Relaxed point defects in CdMg15O16 (Im-3m)

Each is one defect in a periodic cell, named by the atoms that it adds and removes. Nearby atoms may have rearranged, and its site needn't be the most stable one. Unless it was free, the lattice is the bulk crystal's, which may come from another functional.

One O vacancy (Cd4Mg60O63, charge +2), loosely relaxed in r2SCAN:
127
Lattice="-8.4937 -8.4937 0 -8.4937 0 -8.4937 0 -8.4937 -8.4937" pbc="T T T"
O -12.752 -12.751 -14.989
O -14.876 -14.916 -14.917
O -10.607 -10.615 -14.868
Mg -8.497 -10.649 -14.833
O -8.445 -8.493 -14.776
Mg -6.365 -8.494 -14.63
O -12.751 -14.988 -12.752
O -14.98 -12.739 -12.741
Cd -12.733 -12.742 -12.743
O -10.5 -12.743 -12.743
Mg -8.498 -12.741 -12.742
Mg -10.6 -10.603 -12.74
O -8.49 -10.611 -12.743
Mg -6.391 -10.61 -12.705
O -12.753 -10.495 -12.733
O -10.618 -8.495 -12.741
Mg -8.507 -8.494 -12.718
O -6.369 -8.493 -12.683
Mg -4.232 -8.494 -12.702
Mg -10.6 -6.386 -12.739
O -8.489 -6.376 -12.744
Mg -6.391 -6.378 -12.705
O -8.499 -8.493 -10.728
O -10.607 -14.867 -10.615
Mg -8.497 -14.832 -10.65
Mg -10.6 -12.739 -10.604
O -8.489 -12.742 -10.612
Mg -6.391 -12.704 -10.611
O -14.873 -10.567 -10.568
Mg -12.748 -10.6 -10.601
O -10.631 -10.61 -10.611
Mg -8.493 -10.629 -10.63
O -6.367 -10.612 -10.613
Mg -4.243 -10.593 -10.595
O -12.816 -8.495 -10.557
Mg -10.617 -8.494 -10.64
Mg -6.346 -8.494 -10.616
O -4.232 -8.494 -10.609
Mg -2.146 -8.494 -10.633
Mg -12.749 -6.389 -10.601
O -10.631 -6.378 -10.611
Mg -8.494 -6.358 -10.63
O -6.367 -6.376 -10.614
Mg -4.243 -6.396 -10.595
Mg -6.391 -4.284 -10.61
Mg -10.6 -4.25 -10.603
O -8.489 -4.244 -10.612
O -12.752 -12.731 -10.496
O -8.446 -14.775 -8.494
Mg -6.366 -14.628 -8.495
O -10.618 -12.74 -8.496
Mg -8.507 -12.717 -8.495
O -6.37 -12.681 -8.494
Mg -4.233 -12.701 -8.496
O -8.499 -10.727 -8.494
O -12.816 -10.556 -8.496
Mg -10.616 -10.638 -8.495
Mg -6.346 -10.615 -8.495
O -4.231 -10.609 -8.496
Mg -2.145 -10.632 -8.495
Cd -16.962 -8.493 -8.494
Mg -12.6 -8.494 -8.495
O -10.691 -8.493 -8.494
Cd -8.468 -8.493 -8.495
O -6.237 -8.495 -8.495
Mg -4.229 -8.494 -8.495
O -2.193 -8.493 -8.495
O -12.817 -6.432 -8.496
Mg -6.348 -6.374 -8.496
O -4.234 -6.38 -8.495
Mg -2.148 -6.355 -8.495
Mg -10.618 -6.348 -8.495
O -8.502 -6.259 -8.495
Mg -8.508 -4.27 -8.495
O -6.37 -4.308 -8.494
Mg -4.233 -4.288 -8.496
O -10.618 -4.246 -8.496
Mg -6.363 -2.361 -8.494
O -8.441 -2.212 -8.494
O -4.258 -4.237 -6.496
Mg -10.6 -12.739 -6.387
O -8.489 -12.743 -6.377
Mg -6.391 -12.705 -6.379
Mg -12.749 -10.6 -6.39
O -10.631 -10.61 -6.379
Mg -8.494 -10.629 -6.359
O -6.367 -10.613 -6.377
Mg -4.244 -10.593 -6.397
O -12.817 -8.495 -6.432
Mg -10.618 -8.494 -6.35
Mg -6.347 -8.494 -6.374
O -4.233 -8.494 -6.381
Mg -2.147 -8.494 -6.357
Mg -12.749 -6.389 -6.391
O -10.632 -6.379 -6.379
Mg -8.495 -6.359 -6.359
O -6.367 -6.376 -6.378
Mg -4.244 -6.395 -6.396
O -2.114 -6.374 -6.375
Mg -6.391 -4.284 -6.379
Mg -10.6 -4.25 -6.387
O -8.489 -4.246 -6.377
O -6.381 -2.074 -6.421
O -8.501 -8.494 -6.261
Mg -0.004 -6.339 -6.339
Mg -10.6 -10.603 -4.25
Mg -6.391 -10.609 -4.285
Mg -8.507 -8.494 -4.272
O -6.37 -8.493 -4.308
Mg -4.233 -8.495 -4.289
Mg -10.6 -6.387 -4.251
Mg -6.391 -6.378 -4.285
O -4.26 -2.001 -4.259
O -8.49 -10.611 -4.245
O -10.618 -8.495 -4.248
O -4.257 -6.494 -4.238
O -8.488 -6.376 -4.246
O -6.486 -4.246 -4.248
Cd -4.24 -4.248 -4.249
O -2.006 -4.249 -4.249
Mg -0.004 -4.247 -4.247
Mg -6.364 -8.494 -2.361
O -8.442 -8.493 -2.213
Mg -0.002 -2.154 -2.155
O -6.381 -6.42 -2.075
O -2.113 -2.121 -2.122
O -4.259 -4.258 -2.003

One interstitial Mg atom (Cd4Mg61O64, charge +2), relaxed in r2SCAN:
129
Lattice="-8.4937 -8.4937 0 -8.4937 0 -8.4937 0 -8.4937 -8.4937" pbc="T T T"
Mg -14.783 -14.783 -16.963
Mg -12.792 -12.791 -16.982
Mg -9.561 -9.564 -15.916
O -12.736 -12.736 -14.986
O -14.868 -14.869 -14.873
O -10.632 -10.629 -14.841
O -8.506 -8.513 -14.792
O -8.496 -6.375 -12.75
O -12.739 -14.98 -12.74
Mg -8.498 -12.793 -12.686
O -14.98 -12.739 -12.74
Cd -12.741 -12.74 -12.739
O -10.493 -12.739 -12.743
Mg -10.607 -10.607 -12.703
O -8.478 -10.625 -12.694
Mg -6.334 -10.591 -12.684
O -12.739 -10.493 -12.743
Mg -12.793 -8.498 -12.686
O -10.625 -8.478 -12.695
Mg -8.483 -8.483 -12.731
O -6.374 -8.497 -12.749
Mg -6.383 -6.384 -12.739
Mg -10.591 -6.336 -12.685
Mg -8.517 -14.783 -10.698
Mg -4.303 -10.591 -10.654
Mg -14.783 -8.517 -10.698
O -8.488 -8.488 -10.737
Mg -10.591 -4.302 -10.654
O -10.607 -14.87 -10.612
Mg -10.61 -12.73 -10.588
O -8.496 -12.736 -10.613
Mg -6.396 -12.739 -10.589
O -14.869 -10.607 -10.612
Mg -12.73 -10.61 -10.589
O -10.615 -10.615 -10.613
Mg -8.493 -10.627 -10.619
O -6.371 -10.615 -10.616
O -12.736 -8.496 -10.613
Mg -10.628 -8.493 -10.619
Mg -6.355 -8.479 -10.631
O -4.237 -8.497 -10.613
Mg -12.738 -6.396 -10.589
O -10.615 -6.37 -10.616
Mg -8.479 -6.355 -10.632
O -6.366 -6.366 -10.619
Mg -4.247 -6.384 -10.603
O -8.498 -4.238 -10.614
Mg -6.384 -4.247 -10.603
O -12.74 -12.74 -10.5
Mg -10.646 -14.804 -8.495
O -8.529 -14.678 -8.459
Mg -12.731 -12.731 -8.499
O -10.621 -12.729 -8.492
Mg -8.499 -12.707 -8.487
O -6.373 -12.737 -8.49
O -8.489 -10.724 -8.496
Mg -14.804 -10.646 -8.496
O -12.729 -10.62 -8.492
Mg -10.631 -10.631 -8.49
Mg -6.365 -10.628 -8.494
O -4.287 -10.626 -8.511
O -14.678 -8.529 -8.46
Mg -12.706 -8.499 -8.487
O -10.723 -8.488 -8.496
Cd -8.489 -8.488 -8.496
O -6.247 -8.49 -8.498
Mg -4.252 -8.484 -8.504
O -2.19 -8.513 -8.481
O -12.737 -6.372 -8.49
Mg -10.628 -6.365 -8.494
Mg -6.356 -6.355 -8.507
O -4.237 -6.375 -8.489
O -8.491 -6.246 -8.498
O -10.626 -4.285 -8.511
Mg -8.484 -4.249 -8.504
O -6.375 -4.237 -8.489
O -8.51 -2.189 -8.485
O -4.249 -4.25 -6.488
Mg -10.599 -12.721 -6.388
O -8.495 -12.731 -6.366
Mg -6.398 -12.729 -6.377
Mg -12.72 -10.599 -6.388
O -10.618 -10.618 -6.369
Mg -8.496 -10.632 -6.355
O -6.371 -10.614 -6.373
Mg -4.28 -10.607 -6.381
O -12.73 -8.495 -6.367
Mg -10.632 -8.495 -6.355
Mg -6.366 -8.493 -6.359
O -4.289 -8.478 -6.361
Mg -12.728 -6.398 -6.377
O -10.613 -6.369 -6.374
Mg -8.493 -6.365 -6.359
O -6.37 -6.37 -6.372
Mg -4.301 -6.335 -6.395
Mg -10.607 -4.278 -6.381
O -8.478 -4.286 -6.362
Mg -6.335 -4.301 -6.395
Mg -8.491 -14.805 -6.341
Mg -14.805 -8.492 -6.341
O -8.491 -8.49 -6.265
O -2.146 -6.327 -6.347
O -6.324 -2.147 -6.347
Mg -2.394 -8.236 -6.097
Mg -8.231 -2.39 -6.094
Mg -8.487 -12.731 -4.256
Mg -10.599 -10.6 -4.268
O -8.496 -10.62 -4.257
Mg -6.398 -10.61 -4.258
Mg -12.73 -8.487 -4.257
O -10.62 -8.496 -4.257
Mg -8.499 -8.499 -4.283
O -6.372 -8.495 -4.251
Mg -10.61 -6.398 -4.259
O -8.495 -6.372 -4.251
O -4.25 -6.492 -4.242
Mg -6.396 -6.396 -4.248
O -2.006 -4.252 -4.247
O -6.492 -4.249 -4.241
Cd -4.249 -4.249 -4.244
O -4.251 -2.006 -4.246
O -8.526 -8.526 -2.313
Mg -8.492 -10.647 -2.183
Mg -10.647 -8.492 -2.184
O -2.148 -2.148 -2.175
O -6.396 -6.397 -2.096
O -4.251 -4.251 -2.002
Cd -8.232 -8.233 -0.261
Mg -2.389 -2.386 -0.267

One interstitial Mg atom (Cd4Mg61O64, charge +1, atomic moments summing to 0.7 μB), loosely relaxed in r2SCAN:
129
Lattice="-8.4937 -8.4937 0 -8.4937 0 -8.4937 0 -8.4937 -8.4937" pbc="T T T"
Mg -14.768 -14.768 -16.952
Mg -12.779 -12.779 -16.982
Mg -9.43 -9.43 -16.051
O -12.728 -12.728 -14.98
O -14.86 -14.86 -14.866
O -10.57 -10.57 -14.91
O -8.533 -8.533 -14.664
O -10.501 -12.73 -12.753
O -12.73 -10.501 -12.752
O -12.74 -14.978 -12.739
Mg -8.498 -12.779 -12.701
O -14.978 -12.74 -12.739
Cd -12.744 -12.744 -12.737
Mg -10.6 -10.6 -12.714
O -8.484 -10.643 -12.69
Mg -6.351 -10.592 -12.695
Mg -12.78 -8.498 -12.701
O -10.643 -8.484 -12.689
Mg -8.487 -8.487 -12.703
O -6.368 -8.497 -12.74
Mg -10.592 -6.351 -12.695
O -8.497 -6.368 -12.74
Mg -6.389 -6.389 -12.741
Mg -8.528 -14.768 -10.712
Mg -14.768 -8.528 -10.712
O -8.492 -8.492 -10.725
O -10.615 -14.86 -10.621
Mg -10.614 -12.73 -10.583
O -8.5 -12.725 -10.625
Mg -6.396 -12.735 -10.591
O -14.86 -10.615 -10.621
Mg -12.731 -10.614 -10.583
O -10.616 -10.616 -10.612
Mg -8.494 -10.631 -10.625
O -6.373 -10.615 -10.614
Mg -4.292 -10.592 -10.637
O -12.725 -8.5 -10.624
Mg -10.631 -8.494 -10.625
Mg -6.351 -8.483 -10.636
O -4.246 -8.498 -10.619
Mg -12.736 -6.395 -10.591
O -10.615 -6.373 -10.614
Mg -8.482 -6.351 -10.635
O -6.368 -6.368 -10.618
Mg -4.246 -6.39 -10.597
Mg -10.593 -4.292 -10.637
O -8.498 -4.247 -10.619
Mg -6.39 -4.246 -10.597
O -12.742 -12.742 -10.502
Mg -10.629 -14.839 -8.489
O -8.526 -14.581 -8.463
Mg -12.735 -12.735 -8.495
O -10.63 -12.723 -8.488
Mg -8.503 -12.677 -8.484
O -6.362 -12.726 -8.487
O -8.49 -10.716 -8.495
Mg -14.839 -10.629 -8.489
O -12.723 -10.63 -8.488
Mg -10.637 -10.637 -8.486
Mg -6.361 -10.632 -8.493
O -4.297 -10.643 -8.504
O -14.582 -8.526 -8.463
Mg -12.678 -8.503 -8.484
O -10.716 -8.49 -8.495
Cd -8.487 -8.487 -8.498
O -6.261 -8.493 -8.495
Mg -4.283 -8.487 -8.5
O -2.323 -8.531 -8.455
O -12.726 -6.362 -8.487
Mg -10.632 -6.361 -8.493
Mg -6.352 -6.352 -8.504
O -4.248 -6.368 -8.488
O -8.494 -6.261 -8.495
O -10.643 -4.297 -8.505
Mg -8.487 -4.283 -8.5
O -6.368 -4.248 -8.488
O -8.531 -2.323 -8.455
O -4.252 -4.252 -6.481
Mg -8.498 -14.84 -6.358
Mg -10.6 -12.735 -6.387
O -8.498 -12.725 -6.357
Mg -6.404 -12.73 -6.373
Mg -12.735 -10.6 -6.387
O -10.62 -10.62 -6.366
O -6.375 -10.616 -6.37
Mg -4.273 -10.599 -6.388
Mg -14.84 -8.498 -6.359
O -12.726 -8.498 -6.357
Mg -6.362 -8.494 -6.355
Mg -12.73 -6.404 -6.373
O -10.616 -6.374 -6.371
Mg -8.494 -6.361 -6.355
O -6.373 -6.373 -6.371
Mg -4.292 -6.35 -6.393
Mg -10.599 -4.272 -6.388
Mg -6.35 -4.292 -6.393
Mg -8.5 -10.637 -6.349
Mg -10.638 -8.5 -6.349
O -8.492 -8.492 -6.269
O -4.297 -8.482 -6.344
O -2.156 -6.346 -6.338
O -8.482 -4.297 -6.344
O -6.346 -2.156 -6.338
Mg -2.363 -8.305 -6.131
Mg -8.306 -2.363 -6.131
Mg -8.492 -12.735 -4.251
Mg -10.601 -10.601 -4.251
O -8.5 -10.63 -4.261
Mg -6.404 -10.613 -4.256
Mg -12.735 -8.492 -4.252
O -10.63 -8.5 -4.261
Mg -8.503 -8.503 -4.307
O -6.362 -8.498 -4.261
Mg -10.613 -6.404 -4.257
O -8.498 -6.362 -4.261
Mg -6.395 -6.394 -4.25
O -4.255 -6.49 -4.236
O -6.49 -4.255 -4.236
O -2.012 -4.254 -4.241
Cd -4.25 -4.25 -4.243
O -4.254 -2.012 -4.241
O -8.524 -8.524 -2.402
Mg -8.498 -10.628 -2.147
Mg -10.628 -8.499 -2.147
O -6.39 -6.389 -2.102
O -2.156 -2.156 -2.147
O -4.257 -4.256 -2.003
Cd -8.121 -8.121 -0.368
Mg -2.362 -2.362 -0.187

One interstitial Cd atom (Cd5Mg60O64, charge +2), loosely relaxed in r2SCAN:
129
Lattice="-8.4937 -8.4937 0 -8.4937 0 -8.4937 0 -8.4937 -8.4937" pbc="T T T"
Mg -14.795 -14.794 -16.971
Mg -12.811 -12.81 -16.975
Cd -9.685 -9.701 -15.796
O -12.78 -12.78 -14.989
O -14.861 -14.861 -14.874
O -8.401 -8.397 -14.736
O -10.849 -10.844 -14.633
O -12.738 -14.978 -12.741
O -10.492 -12.782 -12.701
Mg -8.505 -12.809 -12.671
O -14.979 -12.738 -12.741
Cd -12.735 -12.735 -12.746
Mg -10.627 -10.625 -12.661
O -8.477 -10.619 -12.695
Mg -6.31 -10.573 -12.669
O -12.783 -10.492 -12.7
Mg -12.807 -8.504 -12.673
O -10.62 -8.476 -12.697
Mg -8.473 -8.472 -12.72
O -6.361 -8.493 -12.74
O -8.493 -6.36 -12.74
Mg -6.378 -6.377 -12.741
Mg -10.575 -6.311 -12.67
Mg -8.51 -14.794 -10.686
Mg -4.32 -10.573 -10.679
Mg -14.794 -8.51 -10.686
O -8.487 -8.487 -10.735
Mg -10.573 -4.319 -10.679
O -10.607 -14.86 -10.62
Mg -10.609 -12.739 -10.59
O -8.488 -12.735 -10.611
Mg -6.396 -12.737 -10.591
O -14.858 -10.607 -10.621
Mg -12.739 -10.609 -10.59
O -10.613 -10.613 -10.61
Mg -8.491 -10.627 -10.617
O -6.372 -10.613 -10.617
O -12.735 -8.487 -10.611
Mg -10.627 -8.491 -10.617
Mg -6.355 -8.47 -10.633
O -4.247 -8.495 -10.625
Mg -12.737 -6.395 -10.592
O -10.614 -6.371 -10.616
Mg -8.47 -6.354 -10.634
O -6.365 -6.366 -10.622
Mg -4.246 -6.378 -10.609
O -8.495 -4.247 -10.626
Mg -6.377 -4.246 -10.609
O -12.739 -12.74 -10.502
O -2.252 -8.395 -8.583
O -8.384 -2.255 -8.59
Mg -10.645 -14.787 -8.511
O -8.518 -14.677 -8.471
Mg -12.727 -12.728 -8.507
O -10.617 -12.722 -8.498
Mg -8.495 -12.705 -8.492
O -6.377 -12.737 -8.499
O -8.486 -10.722 -8.499
Mg -14.784 -10.645 -8.512
O -12.72 -10.617 -8.498
Mg -10.627 -10.627 -8.496
Mg -6.371 -10.628 -8.496
O -4.296 -10.62 -8.512
O -14.678 -8.517 -8.472
Mg -12.706 -8.495 -8.492
O -10.723 -8.486 -8.499
Cd -8.489 -8.489 -8.497
O -6.252 -8.488 -8.5
Mg -4.268 -8.472 -8.514
O -12.737 -6.376 -8.499
Mg -10.628 -6.369 -8.495
Mg -6.355 -6.355 -8.517
O -4.249 -6.36 -8.492
O -8.489 -6.252 -8.5
O -10.621 -4.291 -8.512
Mg -8.471 -4.269 -8.514
O -6.359 -4.25 -8.492
O -4.239 -4.241 -6.49
Mg -10.591 -12.709 -6.395
O -8.489 -12.724 -6.369
Mg -6.397 -12.74 -6.378
Mg -12.708 -10.591 -6.395
O -10.613 -10.613 -6.373
Mg -8.49 -10.628 -6.358
O -6.378 -10.614 -6.373
Mg -4.328 -10.625 -6.36
O -12.724 -8.488 -6.37
Mg -10.629 -8.49 -6.357
Mg -6.371 -8.491 -6.359
O -4.292 -8.474 -6.366
Mg -12.74 -6.397 -6.378
O -10.614 -6.377 -6.373
Mg -8.491 -6.37 -6.359
O -6.371 -6.371 -6.373
Mg -4.317 -6.309 -6.411
Mg -10.626 -4.326 -6.361
O -8.474 -4.292 -6.366
Mg -6.306 -4.319 -6.412
Mg -8.476 -14.789 -6.343
Mg -14.789 -8.475 -6.343
O -8.488 -8.487 -6.262
O -2.146 -6.282 -6.348
O -6.279 -2.145 -6.348
Mg -2.439 -8.126 -6.056
Mg -8.117 -2.446 -6.048
Mg -8.48 -12.728 -4.258
Mg -10.592 -10.592 -4.276
O -8.491 -10.617 -4.262
Mg -12.728 -8.479 -4.258
O -10.617 -8.49 -4.261
Mg -8.495 -8.495 -4.278
O -6.376 -8.486 -4.251
O -4.237 -6.492 -4.254
O -8.486 -6.376 -4.251
O -6.493 -4.235 -4.256
O -2.003 -4.242 -4.253
O -4.242 -2.002 -4.252
Mg -6.398 -10.608 -4.247
Mg -10.609 -6.398 -4.247
Mg -6.394 -6.394 -4.249
Cd -4.246 -4.245 -4.246
O -8.515 -8.515 -2.305
Mg -8.473 -10.644 -2.197
Mg -10.644 -8.474 -2.196
O -2.144 -2.144 -2.21
O -6.384 -6.383 -2.109
O -4.238 -4.236 -1.999
Mg -2.451 -2.445 -0.372
Cd -8.256 -8.255 -0.233

One interstitial Cd atom (Cd5Mg60O64, charge +1, atomic moments summing to 0.8 μB), loosely relaxed in r2SCAN:
129
Lattice="-8.4937 -8.4937 0 -8.4937 0 -8.4937 0 -8.4937 -8.4937" pbc="T T T"
Mg -14.802 -14.802 -16.971
Mg -12.808 -12.808 -16.979
Cd -9.671 -9.681 -15.815
O -12.793 -12.793 -14.992
O -14.847 -14.847 -14.87
O -8.347 -8.344 -14.669
O -10.879 -10.876 -14.601
Cd -12.726 -12.726 -12.755
O -12.736 -14.973 -12.743
O -10.488 -12.795 -12.687
Mg -8.502 -12.806 -12.674
O -14.973 -12.736 -12.743
Mg -10.623 -10.623 -12.668
O -8.467 -10.629 -12.683
Mg -6.315 -10.573 -12.673
O -12.795 -10.488 -12.687
Mg -12.805 -8.501 -12.675
O -10.63 -8.467 -12.684
Mg -8.47 -8.469 -12.711
O -6.346 -8.492 -12.722
Mg -6.377 -6.377 -12.741
Mg -10.574 -6.316 -12.674
O -8.492 -6.346 -12.722
Mg -8.509 -14.801 -10.679
Mg -4.315 -10.573 -10.674
Mg -14.801 -8.51 -10.679
O -8.488 -8.488 -10.726
Mg -10.573 -4.315 -10.674
O -10.61 -14.846 -10.634
Mg -10.606 -12.743 -10.592
O -8.484 -12.734 -10.61
Mg -6.393 -12.741 -10.593
O -14.844 -10.61 -10.636
Mg -12.743 -10.606 -10.592
O -10.613 -10.613 -10.607
Mg -8.49 -10.632 -10.621
O -6.373 -10.616 -10.614
O -12.733 -8.484 -10.61
Mg -10.632 -8.489 -10.621
Mg -6.352 -8.471 -10.635
O -4.264 -8.494 -10.64
Mg -12.741 -6.393 -10.594
O -10.617 -6.373 -10.614
Mg -8.471 -6.352 -10.635
O -6.367 -6.367 -10.62
Mg -4.246 -6.377 -10.609
O -8.494 -4.265 -10.641
Mg -6.377 -4.245 -10.609
O -12.737 -12.737 -10.507
O -2.318 -8.339 -8.641
O -8.333 -2.319 -8.648
Mg -10.647 -14.799 -8.516
O -8.502 -14.669 -8.486
Mg -12.732 -12.732 -8.508
O -10.618 -12.721 -8.497
Mg -8.494 -12.709 -8.492
O -6.378 -12.736 -8.502
O -8.487 -10.722 -8.497
Mg -14.798 -10.647 -8.517
O -12.721 -10.618 -8.497
Mg -10.631 -10.631 -8.497
Mg -6.366 -10.632 -8.497
O -4.305 -10.631 -8.521
O -14.669 -8.501 -8.487
Mg -12.709 -8.494 -8.492
O -10.722 -8.487 -8.497
Cd -8.49 -8.49 -8.495
O -6.26 -8.489 -8.498
Mg -4.275 -8.469 -8.516
O -12.736 -6.377 -8.503
Mg -10.633 -6.365 -8.496
Mg -6.353 -6.352 -8.515
O -8.49 -6.26 -8.498
O -4.266 -6.345 -8.493
O -10.631 -4.303 -8.521
Mg -8.469 -4.275 -8.517
O -6.344 -4.267 -8.493
O -4.239 -4.24 -6.488
Mg -10.593 -12.714 -6.394
O -8.49 -12.723 -6.369
Mg -6.395 -12.743 -6.38
Mg -12.714 -10.592 -6.393
O -10.611 -10.611 -6.375
Mg -8.489 -10.631 -6.355
O -6.38 -10.613 -6.373
Mg -4.319 -10.623 -6.363
O -12.724 -8.489 -6.369
Mg -10.632 -8.489 -6.354
Mg -6.366 -8.49 -6.354
O -4.303 -8.465 -6.356
Mg -12.743 -6.395 -6.38
O -10.613 -6.379 -6.373
Mg -8.49 -6.365 -6.354
O -6.372 -6.372 -6.369
Mg -4.312 -6.315 -6.412
Mg -10.623 -4.318 -6.363
O -8.465 -4.303 -6.356
Mg -6.313 -4.314 -6.412
Mg -8.471 -14.801 -6.34
Mg -14.802 -8.471 -6.341
O -8.49 -8.489 -6.264
O -2.152 -6.278 -6.341
O -6.276 -2.151 -6.341
Mg -2.426 -8.144 -6.068
Mg -8.139 -2.429 -6.062
Mg -8.479 -12.732 -4.254
Mg -10.593 -10.593 -4.273
O -8.491 -10.618 -4.263
Mg -12.732 -8.478 -4.255
O -10.618 -8.491 -4.263
Mg -8.494 -8.494 -4.277
O -6.377 -8.482 -4.253
O -4.24 -6.487 -4.251
O -8.482 -6.377 -4.253
O -6.488 -4.239 -4.251
O -2.004 -4.242 -4.254
O -4.241 -2.003 -4.253
Mg -6.395 -10.605 -4.244
Mg -10.606 -6.396 -4.244
Mg -6.392 -6.392 -4.245
Cd -4.245 -4.244 -4.248
O -8.5 -8.5 -2.316
Mg -8.469 -10.646 -2.186
Mg -10.646 -8.47 -2.184
O -2.152 -2.152 -2.217
O -6.378 -6.378 -2.114
O -4.241 -4.24 -2.004
Mg -2.435 -2.432 -0.355
Cd -8.279 -8.279 -0.212

O in place of one Mg atom (Cd4Mg59O65, charge +2), loosely relaxed in r2SCAN:
128
Lattice="-8.4937 -8.4937 0 -8.4937 0 -8.4937 0 -8.4937 -8.4937" pbc="T T T"
O -12.745 -12.747 -14.965
O -10.608 -10.617 -14.858
O -14.885 -14.86 -14.845
O -8.493 -8.443 -14.72
O -12.729 -14.975 -12.74
Mg -14.766 -14.899 -12.741
O -14.886 -12.792 -12.741
Cd -12.711 -12.733 -12.741
O -10.518 -12.743 -12.741
O -8.493 -10.653 -12.74
Mg -10.613 -10.607 -12.741
Mg -6.375 -10.609 -12.741
O -12.742 -10.513 -12.741
Mg -8.494 -8.667 -12.74
O -10.581 -8.472 -12.74
O -6.405 -8.475 -12.742
O -8.498 -6.112 -12.74
O -8.501 -4.739 -12.74
O -8.493 -8.44 -10.763
O -10.62 -14.861 -10.62
Mg -10.602 -12.746 -10.598
O -8.493 -12.748 -10.631
Mg -6.386 -12.747 -10.597
Mg -8.494 -10.661 -10.633
O -14.869 -10.63 -10.626
Mg -12.748 -10.595 -10.597
O -10.608 -10.617 -10.624
O -6.379 -10.618 -10.624
Mg -4.24 -10.596 -10.596
O -12.737 -8.493 -10.622
Mg -10.641 -8.494 -10.632
Mg -6.346 -8.494 -10.632
O -4.25 -8.496 -10.623
Mg -12.752 -6.396 -10.587
O -10.596 -6.363 -10.637
O -6.391 -6.366 -10.637
Mg -4.235 -6.397 -10.588
Mg -10.595 -4.244 -10.589
Mg -6.393 -4.245 -10.593
O -12.746 -12.748 -10.516
Mg -8.493 -6.351 -10.514
O -8.493 -4.27 -10.537
Mg -8.494 -12.745 -8.573
O -8.494 -14.762 -8.51
O -6.373 -12.75 -8.5
O -10.614 -12.749 -8.501
O -8.493 -10.74 -8.489
Mg -14.841 -10.642 -8.502
O -12.74 -10.624 -8.495
Mg -10.639 -10.643 -8.489
Mg -6.349 -10.642 -8.487
O -4.248 -10.625 -8.493
O -14.754 -8.496 -8.488
Mg -12.74 -8.502 -8.495
O -10.726 -8.494 -8.499
Cd -8.494 -8.517 -8.491
O -6.262 -8.497 -8.5
Mg -4.247 -8.502 -8.493
O -2.233 -8.494 -8.487
Mg -14.832 -6.358 -8.508
O -12.74 -6.371 -8.494
Mg -10.647 -6.358 -8.478
Mg -6.34 -6.358 -8.479
O -4.248 -6.372 -8.492
Mg -2.155 -6.359 -8.509
O -8.495 -6.267 -8.475
O -10.614 -4.254 -8.486
O -6.374 -4.255 -8.487
Mg -4.247 -4.247 -8.495
O -8.493 -2.245 -8.5
Cd -8.494 -0.023 -8.497
Mg -8.494 -4.253 -8.414
Mg -8.493 -14.847 -6.471
O -4.242 -4.253 -6.473
O -8.494 -12.769 -6.45
Mg -10.595 -12.74 -6.399
Mg -6.393 -12.739 -6.395
Mg -12.733 -10.596 -6.392
O -10.611 -10.633 -6.363
O -6.376 -10.631 -6.363
Mg -4.255 -10.595 -6.391
Mg -14.839 -8.494 -6.356
O -12.744 -8.495 -6.365
O -4.244 -8.494 -6.365
Mg -2.149 -8.494 -6.355
Mg -12.729 -6.397 -6.399
O -10.621 -6.367 -6.367
O -6.368 -6.367 -6.368
Mg -4.259 -6.397 -6.4
Mg -10.601 -4.253 -6.389
O -8.493 -4.254 -6.356
Mg -6.386 -4.253 -6.39
Mg -8.494 -2.168 -6.353
O -6.379 -2.124 -6.365
Mg -8.493 -10.651 -6.287
Mg -10.63 -8.497 -6.347
O -8.495 -8.476 -6.269
Mg -6.358 -8.497 -6.345
Mg -8.495 -6.365 -6.338
O -2.102 -6.364 -6.35
Mg -10.537 -10.596 -4.248
Mg -6.449 -10.6 -4.247
O -8.494 -10.488 -4.248
Mg -12.712 -8.505 -4.247
O -10.624 -8.484 -4.247
Mg -8.494 -8.472 -4.248
O -6.364 -8.484 -4.247
Mg -4.275 -8.504 -4.247
O -4.259 -6.479 -4.246
Mg -10.594 -6.402 -4.247
O -8.494 -6.361 -4.248
Mg -6.395 -6.403 -4.247
Mg -2.22 -6.406 -4.246
Mg -8.494 -4.262 -4.247
O -2.101 -4.296 -4.247
O -6.469 -4.249 -4.246
Cd -4.275 -4.24 -4.247
O -4.25 -2.022 -4.247
Mg -8.493 -10.65 -2.208
O -8.494 -8.475 -2.227
Mg -8.494 -6.365 -2.157
Mg -10.63 -8.496 -2.147
Mg -6.357 -8.497 -2.148
O -6.367 -6.367 -2.125
O -2.118 -2.138 -2.132
O -4.242 -4.253 -2.021
Mg -4.247 -4.246 0.001
Mg -2.148 -2.148 -0.006
